Relaxed crystal structures

Mg3CdTe4 (P-43m), relaxed in HSEsol:
{"group": "P-43m", "cell": {"a": 6.433}, "sites": [["Mg", "3c", 0, 0.5, 0.5], ["Cd", "1a", 0, 0, 0], ["Te", "4e", 0.2523, 0.2523, 0.2523]]}

CdIn3AsTe4 (P1), relaxed in HSEsol:
{"group": "P1", "cell": {"a": 6.191, "b": 7.547, "c": 7.595, "alpha": 80.7, "beta": 66.17, "gamma": 65.88}, "sites": [["Cd", "1a", 0, 0, 0], ["In", "1a", 0.2168, 0.3901, 0.1988], ["In", "1a", 0.3993, 0.8122, 0.3938], ["In", "1a", 0.5991, 0.196, 0.5881], ["As", "1a", 0.559, 0.0972, 0.2928], ["Te", "1a", 0.123, 0.3316, 0.8879], ["Te", "1a", 0.4032, 0.6868, 0.0676], ["Te", "1a", 0.7579, 0.5087, 0.5232], ["Te", "1a", 0.938, 0.8701, 0.7012]]}

CdGa2Te4 (I-4), relaxed in HSEsol:
{"group": "I-4", "cell": {"a": 6.134, "c": 11.702}, "sites": [["Cd", "2a", 0, 0, 0], ["Ga", "2b", 0, 0, 0.5], ["Ga", "2c", 0, 0.5, 0.25], ["Te", "8g", 0.2247, 0.2476, 0.6384]]}

Cd4Te3Se (Pmm2), relaxed in HSEsol:
{"group": "Pmm2", "cell": {"a": 4.512, "b": 9.028, "c": 6.364}, "sites": [["Cd", "1a", 0, 0, 0], ["Cd", "1b", 0, 0.5, 0.0339], ["Cd", "2h", 0.5, 0.2617, 0.4995], ["Te", "1c", 0.5, 0, 0.2594], ["Te", "2g", 0, 0.2579, 0.7588], ["Se", "1d", 0.5, 0.5, 0.2578]]}

CdAl2Te4 (I-4), relaxed in HSEsol:
{"group": "I-4", "cell": {"a": 6.164, "c": 11.714}, "sites": [["Cd", "2a", 0, 0, 0], ["Al", "2b", 0, 0, 0.5], ["Al", "2c", 0, 0.5, 0.25], ["Te", "8g", 0.2269, 0.2455, 0.6376]]}

CsDyCdTe3 (Cmcm), relaxed in HSEsol:
{"group": "Cmcm", "cell": {"a": 4.458, "b": 16.878, "c": 11.672}, "sites": [["Cs", "4c", 0, 0.2502, 0.25], ["Dy", "4a", 0, 0, 0], ["Cd", "4c", 0, 0.5376, 0.25], ["Te", "4c", 0, 0.9345, 0.25], ["Te", "8f", 0, 0.3781, 0.5467]]}
